Relaxed structures from a DFT study of the aqueous cleavage of the Si-Si bond of Si(SiH3)(PH2)(OH)-SiH3 (a cluster model of silicon with phosphorus) by F⁻; 3 further explicit waters

They can include metastable forms and fragments. Learned potentials proposed many of the starting structures.

The reactants' complex (1 F, 15 H, 4 O, 1 P and 3 Si atoms, charge -1, singlet), relaxed in B3LYP-D4 in a continuum of water:
24
pbc="F F F"
O 1.024 0.783 -0.384
Si -0.277 0.912 0.638
Si 0.502 1.888 2.623
P -1.894 2.203 -0.326
Si -1.273 -1.183 1.049
F 0.636 -0.566 -2.457
O 2.798 -1.304 0.469
O 1.363 -2.828 -1.415
O -1.815 0.039 -3.156
H 0.878 0.267 -1.252
H 1.559 1.065 3.271
H 1.064 3.238 2.345
H -0.631 2.037 3.575
H -2.795 2.097 0.768
H -1.365 3.465 0.056
H -0.301 -2.122 1.669
H -1.779 -1.795 -0.209
H -2.421 -1.017 1.981
H 2.377 -1.945 -0.146
H 2.313 -0.477 0.274
H 1.071 -1.994 -1.881
H 1.905 -3.304 -2.061
H -2.052 0.746 -2.533
H -0.886 -0.204 -2.9

The products' complex (1 F, 15 H, 4 O, 1 P and 3 Si atoms, charge -1, singlet), relaxed in B3LYP-D4 in a continuum of water:
24
pbc="F F F"
O -1.36 0.523 -0.636
Si -1.331 -0.921 -1.288
Si 0.749 -1.545 -2.208
P -2.154 -2.495 0.139
Si 2.081 -0.231 1.547
F -2.377 -1.023 -2.568
O -1.724 0.997 1.931
O 0.127 3.107 1.631
O 0.327 2.477 -1.108
H -1.608 0.767 0.959
H 1.722 -1.845 -1.123
H 0.621 -2.775 -3.04
H 1.341 -0.477 -3.062
H -1.01 -2.473 0.982
H -1.719 -3.616 -0.621
H 2.307 0.567 2.778
H 3.1 -1.308 1.473
H 2.203 0.644 0.359
H 0.73 -0.837 1.593
H -1.321 0.257 2.409
H -0.514 2.396 1.854
H 0.264 2.984 0.665
H -0.324 1.718 -0.986
H -0.13 3.111 -1.68

An intermediate (1 F, 15 H, 4 O, 1 P and 3 Si atoms, charge -1, singlet), relaxed in B3LYP-D4 in a continuum of water:
24
pbc="F F F"
O -1.105 -0.378 1.189
Si 0.559 -0.112 0.885
Si 2.21 -0.8 2.422
P 0.309 2.04 1.956
Si 1.247 0.803 -1.168
F 0.62 -1.832 0.215
O -0.918 -2.457 -1.897
O -2.808 1.264 -0.202
O -2.353 -0.14 -2.61
H -1.397 -1.266 0.931
H 2.866 0.332 3.138
H 3.298 -1.61 1.801
H 1.586 -1.661 3.47
H 1.582 2.566 1.598
H -0.392 2.748 0.938
H 1.492 -0.164 -2.28
H 0.261 1.799 -1.672
H 2.527 1.541 -0.958
H -0.313 -2.262 -1.145
H -0.332 -2.698 -2.631
H -2.213 0.714 0.363
H -2.38 2.134 -0.225
H -1.839 -0.93 -2.331
H -2.51 0.368 -1.784

An intermediate (1 F, 15 H, 4 O, 1 P and 3 Si atoms, charge -1, singlet), relaxed in B3LYP-D4 in a continuum of water:
24
pbc="F F F"
O -0.785 -0.8 -0.67
Si -0.385 0.373 -1.741
Si 1.936 0.667 -1.974
P -1.603 2.201 -1.23
Si 1.732 -2.511 0.35
F -0.932 -0.093 -3.217
O -2.952 -0.532 0.99
O -1.645 1.224 2.632
O 1 0.59 2.011
H 0.003 -1.355 -0.269
H 2.612 -0.587 -2.396
H 2.163 1.7 -3.021
H 2.527 1.145 -0.701
H -0.9 3.056 -2.123
H -0.798 2.514 -0.102
H 3.108 -1.972 0.709
H 1.62 -3.576 1.431
H 2.143 -3.407 -0.808
H -2.207 -0.678 0.36
H -3.642 -0.103 0.461
H -1.848 0.979 3.547
H -2.185 0.607 2.077
H 0.981 -0.221 1.466
H 0.055 0.779 2.218

A reactant or product on its own (9 H, 1 O, 1 P and 3 Si atoms, singlet), relaxed in B3LYP-D4 in a continuum of water:
14
pbc="F F F"
O -1.918 -0.019 -0.529
Si -0.349 0.055 0.056
Si 0.765 -1.997 -0.238
Si 0.691 1.771 -1.161
P -0.199 0.569 2.262
H -2.526 -0.655 -0.119
H 0.119 -3.067 0.571
H 0.737 -2.408 -1.667
H 2.183 -1.87 0.192
H 0.612 1.499 -2.621
H 0.041 3.081 -0.886
H 2.121 1.854 -0.766
H -1.158 1.617 2.219
H -1.119 -0.43 2.685
